Relaxed structures from a DFT study of GeF4 adsorbed on α-cristobalite SiO2(101) with 4.9 single silanols per nm²

They can include metastable forms and reference structures, such as a clean host or a free molecule. Learned potentials proposed many of the starting structures, and made any amorphous part.

A slab (F4GeH16O64Si32), relaxed in r2SCAN+rVV10 with the first 40 atoms held:
117
Lattice="12.8567 0 0 -2.0524 12.6918 0 0 0 25" pbc="T T F"
H 7.08 2.814 5
H 3.353 5.987 5
H -0.375 9.16 5
H 8.755 12.333 5
H 1.73 0.184 5.474
H 10.859 3.357 5.474
H 7.132 6.53 5.474
H 3.405 9.703 5.474
O 5.86 1.102 6.332
O 2.133 4.275 6.332
O 11.262 7.448 6.332
O 7.535 10.621 6.332
Si 6.589 2.542 6.355
Si 2.862 5.715 6.355
Si -0.866 8.888 6.355
Si 8.264 12.061 6.355
Si 2.254 0.294 6.843
O 9.267 0.518 6.773
Si 11.383 3.467 6.843
O 5.539 3.691 6.773
Si 7.656 6.64 6.843
O 1.812 6.864 6.773
Si 3.929 9.813 6.843
O 10.941 10.037 6.773
O 0 2.816 6.898
O 9.129 5.989 6.898
O 5.402 9.162 6.898
O 1.675 12.335 6.898
Si 5.232 0.017 7.345
O 2.383 1.84 7.29
Si 1.505 3.19 7.345
O 11.512 5.013 7.29
Si 10.634 6.363 7.345
O 7.785 8.186 7.29
Si 6.907 9.536 7.345
O 4.058 11.358 7.29
O 7.806 2.577 7.414
O 4.078 5.75 7.414
O 0.351 8.923 7.414
O 9.48 12.096 7.414
Si 9.101 1.717 7.85
O 10.407 2.669 7.866
Si 5.379 4.892 7.853
O 6.68 5.847 7.864
Si 1.652 8.068 7.854
O 2.955 9.022 7.862
Si 10.779 11.238 7.853
O -0.775 12.194 7.864
O 5.272 0.674 8.815
O 1.506 3.807 8.836
O 10.661 6.985 8.834
O 6.938 10.181 8.821
O 8.858 1.132 9.334
O 5.193 4.32 9.356
O 1.476 7.524 9.365
O 10.588 10.667 9.352
Si 4.614 0.384 10.249
O 5.527 8.478 10.227
O 1.774 11.663 10.181
O 0.034 2.182 10.297
Si 0.852 3.577 10.293
O 9.243 5.3 10.262
Si 10.012 6.725 10.286
Si 6.284 9.909 10.265
O 3.575 1.57 10.613
O 8.986 7.928 10.626
O 5.243 11.091 10.613
O -0.111 4.814 10.653
Si 9.38 1.297 10.856
Si 5.696 4.515 10.885
Si 1.966 7.73 10.897
Si 11.073 10.864 10.885
O 10.846 0.645 10.995
O 7.163 3.895 11.111
O 3.437 7.113 11.125
O -0.3 10.269 11.102
O 9.528 2.855 11.255
O 5.797 6.071 11.288
O 2.083 9.293 11.304
Si 1.238 10.665 11.349
O -1.675 12.425 11.288
O 5.763 0.401 11.381
Si 12.353 1.088 11.37
O 2.052 3.56 11.383
Si 8.715 4.244 11.382
O 11.167 6.755 11.418
Si 4.987 7.464 11.379
O 7.451 9.939 11.384
Si 3.381 2.731 11.713
O 8.351 0.516 11.831
O 4.645 3.714 11.832
Si -0.342 5.943 11.799
O 0.919 6.955 11.847
Si 8.763 9.069 11.755
O 10.044 10.055 11.834
Si 5.021 12.22 11.756
O 12.476 1.765 12.834
O 5.21 8.167 12.831
O 1.434 11.452 12.773
O 8.922 4.898 12.856
H 3.228 0.95 13.1
O 3.164 1.921 13.159
O -0.641 5.284 13.245
H 6.105 8.104 13.194
O 8.395 8.385 13.185
H 2.305 11.357 13.184
O 4.653 11.514 13.173
H 9.791 4.782 13.26
H 8.859 7.582 13.439
H 5.02 10.642 13.352
H -0.029 1.242 13.562
H 0.059 4.774 13.67
F 1.917 3.895 14.162
F 1.462 1.012 14.782
Ge 2.33 2.479 15.049
F 3.926 2.309 15.598
F 1.544 2.923 16.504

A slab (F4GeH16O64Si32), relaxed in r2SCAN+rVV10 with the first 40 atoms held:
117
Lattice="12.8567 0 0 -2.0524 12.6918 0 0 0 25" pbc="T T F"
H 7.08 2.814 5
H 3.353 5.987 5
H -0.375 9.16 5
H 8.755 12.333 5
H 1.73 0.184 5.474
H 10.859 3.357 5.474
H 7.132 6.53 5.474
H 3.405 9.703 5.474
O 5.86 1.102 6.332
O 2.133 4.275 6.332
O 11.262 7.448 6.332
O 7.535 10.621 6.332
Si 6.589 2.542 6.355
Si 2.862 5.715 6.355
Si -0.866 8.888 6.355
Si 8.264 12.061 6.355
Si 2.254 0.294 6.843
O 9.267 0.518 6.773
Si 11.383 3.467 6.843
O 5.539 3.691 6.773
Si 7.656 6.64 6.843
O 1.812 6.864 6.773
Si 3.929 9.813 6.843
O 10.941 10.037 6.773
O 0 2.816 6.898
O 9.129 5.989 6.898
O 5.402 9.162 6.898
O 1.675 12.335 6.898
Si 5.232 0.017 7.345
O 2.383 1.84 7.29
Si 1.505 3.19 7.345
O 11.512 5.013 7.29
Si 10.634 6.363 7.345
O 7.785 8.186 7.29
Si 6.907 9.536 7.345
O 4.058 11.358 7.29
O 7.806 2.577 7.414
O 4.078 5.75 7.414
O 0.351 8.923 7.414
O 9.48 12.096 7.414
Si 9.107 1.718 7.853
O 10.408 2.674 7.865
Si 5.38 4.895 7.854
O 6.682 5.849 7.862
Si 1.65 8.065 7.853
O 2.953 9.021 7.864
Si 10.775 11.236 7.85
O -0.775 12.187 7.865
O 5.231 0.633 8.837
O 1.531 3.811 8.835
O 10.665 7.008 8.82
O 6.946 10.194 8.815
O 10.532 10.651 9.334
O 8.92 1.147 9.356
O 5.203 4.351 9.365
O 1.458 7.493 9.351
O 9.251 5.305 10.226
O 5.496 8.491 10.179
Si 6.285 9.903 10.248
Si 4.575 0.404 10.293
O 0.109 2.127 10.262
Si 0.88 3.552 10.286
Si 10.008 6.737 10.263
O 1.701 11.702 10.297
O -0.146 4.756 10.624
O 8.966 7.92 10.608
O 5.247 11.09 10.609
O 3.614 1.643 10.654
Si 9.419 1.343 10.886
Si 5.69 4.559 10.898
Si 1.94 7.691 10.885
Si 11.05 10.817 10.858
O -0.341 10.164 11.001
O 10.886 0.723 11.115
O 7.161 3.942 11.128
O 3.424 7.097 11.105
O 9.52 2.899 11.29
O 5.808 6.122 11.303
Si 4.963 7.494 11.349
O 2.048 9.253 11.287
O -1.659 12.375 11.257
O 5.774 0.385 11.384
Si 12.439 1.073 11.385
O 2.033 3.581 11.419
Si 8.711 4.293 11.38
O 11.175 6.768 11.382
O 7.432 9.919 11.382
Si 1.168 10.607 11.371
Si 5.052 12.248 11.712
O 8.367 0.541 11.831
Si 3.382 2.772 11.799
O 4.641 3.785 11.846
Si -0.371 5.897 11.754
O 0.91 6.882 11.833
Si 8.744 9.045 11.754
O 10.019 10.035 11.831
O 8.937 4.998 12.831
O 5.162 8.281 12.773
O 1.295 11.285 12.834
O -0.211 1.728 12.857
H 4.898 10.465 13.095
O 3.086 2.113 13.247
H 9.832 4.937 13.192
O -0.742 5.213 13.182
H 6.035 8.189 13.181
O 8.377 8.332 13.168
O 4.837 11.436 13.156
H 0.658 1.613 13.262
H 8.735 7.453 13.334
H -0.279 4.41 13.438
H 1.639 10.758 13.564
H 3.79 1.613 13.676
F 5.64 0.714 14.17
F 3.14 10.523 14.782
Ge 4.007 11.99 15.052
F 5.606 11.82 15.594
F 3.228 12.429 16.512

A slab (F4GeH16O64Si32), relaxed in r2SCAN+rVV10 with the first 40 atoms held:
117
Lattice="12.8567 0 0 -2.0524 12.6918 0 0 0 25" pbc="T T F"
H 7.08 2.814 5
H 3.353 5.987 5
H -0.375 9.16 5
H 8.755 12.333 5
H 1.73 0.184 5.474
H 10.859 3.357 5.474
H 7.132 6.53 5.474
H 3.405 9.703 5.474
O 5.86 1.102 6.332
O 2.133 4.275 6.332
O 11.262 7.448 6.332
O 7.535 10.621 6.332
Si 6.589 2.542 6.355
Si 2.862 5.715 6.355
Si -0.866 8.888 6.355
Si 8.264 12.061 6.355
Si 2.254 0.294 6.843
O 9.267 0.518 6.773
Si 11.383 3.467 6.843
O 5.539 3.691 6.773
Si 7.656 6.64 6.843
O 1.812 6.864 6.773
Si 3.929 9.813 6.843
O 10.941 10.037 6.773
O 0 2.816 6.898
O 9.129 5.989 6.898
O 5.402 9.162 6.898
O 1.675 12.335 6.898
Si 5.232 0.017 7.345
O 2.383 1.84 7.29
Si 1.505 3.19 7.345
O 11.512 5.013 7.29
Si 10.634 6.363 7.345
O 7.785 8.186 7.29
Si 6.907 9.536 7.345
O 4.058 11.358 7.29
O 7.806 2.577 7.414
O 4.078 5.75 7.414
O 0.351 8.923 7.414
O 9.48 12.096 7.414
Si 9.109 1.721 7.849
O 10.409 2.676 7.863
Si 5.378 4.894 7.856
O 6.681 5.847 7.862
Si 1.647 8.065 7.852
O 2.952 9.018 7.865
Si 10.775 11.236 7.851
O -0.773 12.187 7.865
O 1.534 3.825 8.826
O 10.659 7.014 8.819
O 6.944 10.179 8.818
O 5.255 0.602 8.856
O 8.93 1.154 9.35
O 1.428 7.497 9.349
O 10.536 10.662 9.339
O 5.194 4.349 9.368
O 0.13 2.112 10.236
O 9.217 5.33 10.213
O 5.464 8.496 10.195
Si 6.267 9.902 10.248
Si 4.606 0.368 10.315
Si 0.879 3.548 10.27
Si 9.996 6.75 10.261
O 1.719 11.672 10.313
O -0.164 4.732 10.614
O 8.97 7.939 10.62
O 5.249 11.119 10.571
O 3.636 1.61 10.654
Si 9.425 1.374 10.877
Si 5.676 4.555 10.904
Si 1.913 7.669 10.883
Si 11.031 10.828 10.87
O -0.363 10.161 11.03
O 10.888 0.751 11.117
O 7.149 3.944 11.133
O 3.396 7.069 11.067
O 9.532 2.934 11.265
O 5.78 6.118 11.313
O 2.011 9.225 11.317
O -1.663 12.383 11.275
Si 12.441 1.088 11.378
O 2.043 3.584 11.391
Si 8.699 4.312 11.37
O 11.164 6.751 11.38
Si 4.925 7.486 11.35
O 7.407 9.903 11.383
Si 1.152 10.592 11.376
O 5.759 0.322 11.458
Si -0.392 5.867 11.749
Si 5.097 12.238 11.726
O 8.351 0.605 11.809
Si 3.374 2.752 11.775
O 0.891 6.851 11.834
Si 8.727 9.057 11.773
O 9.996 10.058 11.839
O 4.634 3.761 11.851
O -0.194 1.783 12.834
O 8.923 5.018 12.821
O 5.039 8.259 12.782
O 1.307 11.31 12.83
H 0.698 1.719 13.201
O 3.019 2.07 13.208
H 9.817 4.956 13.185
O -0.758 5.165 13.171
O 8.395 8.342 13.191
H 4.806 10.512 13.151
O 5.084 11.443 13.174
H 8.698 7.436 13.319
H 5.872 8.213 13.268
H -0.381 4.298 13.355
H 3.55 1.321 13.495
H 1.096 10.797 13.613
F 7.722 11.589 13.719
Ge 6.529 11.595 14.932
F 7.709 0.351 15.113
F 5.759 10.087 15.179
F 7.496 11.65 16.34

A slab (F4GeH16O64Si32), relaxed in r2SCAN+rVV10 with the first 40 atoms held:
117
Lattice="12.8567 0 0 -2.0524 12.6918 0 0 0 25" pbc="T T F"
H 7.08 2.814 5
H 3.353 5.987 5
H -0.375 9.16 5
H 8.755 12.333 5
H 1.73 0.184 5.474
H 10.859 3.357 5.474
H 7.132 6.53 5.474
H 3.405 9.703 5.474
O 5.86 1.102 6.332
O 2.133 4.275 6.332
O 11.262 7.448 6.332
O 7.535 10.621 6.332
Si 6.589 2.542 6.355
Si 2.862 5.715 6.355
Si -0.866 8.888 6.355
Si 8.264 12.061 6.355
Si 2.254 0.294 6.843
O 9.267 0.518 6.773
Si 11.383 3.467 6.843
O 5.539 3.691 6.773
Si 7.656 6.64 6.843
O 1.812 6.864 6.773
Si 3.929 9.813 6.843
O 10.941 10.037 6.773
O 0 2.816 6.898
O 9.129 5.989 6.898
O 5.402 9.162 6.898
O 1.675 12.335 6.898
Si 5.232 0.017 7.345
O 2.383 1.84 7.29
Si 1.505 3.19 7.345
O 11.512 5.013 7.29
Si 10.634 6.363 7.345
O 7.785 8.186 7.29
Si 6.907 9.536 7.345
O 4.058 11.358 7.29
O 7.806 2.577 7.414
O 4.078 5.75 7.414
O 0.351 8.923 7.414
O 9.48 12.096 7.414
Si 9.1 1.718 7.848
O 10.41 2.666 7.867
Si 5.38 4.892 7.851
O 6.681 5.848 7.863
Si 1.652 8.066 7.853
O 2.953 9.022 7.862
Si 10.779 11.237 7.852
O -0.777 12.197 7.865
O 5.245 0.67 8.821
O 1.516 3.809 8.835
O 10.663 6.991 8.831
O 6.942 10.184 8.819
O 8.855 1.136 9.333
O 10.594 10.658 9.349
O 5.201 4.316 9.35
O 1.477 7.499 9.355
O 5.521 8.485 10.217
O 1.763 11.676 10.221
Si 4.601 0.398 10.27
O 0.09 2.186 10.33
Si 0.883 3.603 10.301
O 9.268 5.297 10.268
Si 10.022 6.731 10.287
Si 6.285 9.911 10.261
O -0.116 4.815 10.644
O 8.985 7.924 10.624
O 5.248 11.098 10.608
O 3.574 1.587 10.657
Si 9.375 1.302 10.854
Si 5.714 4.518 10.875
Si 1.977 7.71 10.884
Si 11.084 10.84 10.883
O 10.849 0.647 10.975
O 7.183 3.895 11.095
O 3.448 7.09 11.109
O -0.294 10.247 11.107
Si 12.36 1.057 11.316
O 9.545 2.853 11.263
O 5.827 6.08 11.264
O 2.099 9.276 11.264
O -1.667 12.411 11.27
O 5.773 0.411 11.382
O 2.075 3.621 11.395
Si 8.73 4.245 11.386
O 11.183 6.776 11.41
Si 4.995 7.458 11.364
O 7.45 9.935 11.382
Si 1.247 10.641 11.365
O 8.36 0.513 11.833
Si 3.392 2.756 11.758
O 4.669 3.735 11.829
Si -0.34 5.944 11.798
O 0.933 6.941 11.843
Si 8.761 9.064 11.755
O 10.043 10.049 11.83
Si 5.024 12.222 11.754
F 12.441 1.649 12.784
O 5.212 8.156 12.82
O 1.437 11.353 12.818
O 8.93 4.895 12.861
O 3.102 2.117 13.237
O -0.647 5.272 13.231
H 6.105 8.092 13.185
O 8.393 8.38 13.184
H 2.325 11.309 13.198
O 4.662 11.512 13.171
H 3.159 1.159 13.339
H 9.782 4.748 13.289
H 5.032 10.64 13.344
H 8.862 7.58 13.441
H 0.024 4.704 13.649
H 1.788 2.99 14.088
O 1.066 3.474 14.549
F 11.32 2.63 15.197
F 0.555 0.772 15.308
Ge 0.115 2.401 15.515
F 0.304 2.748 17.165
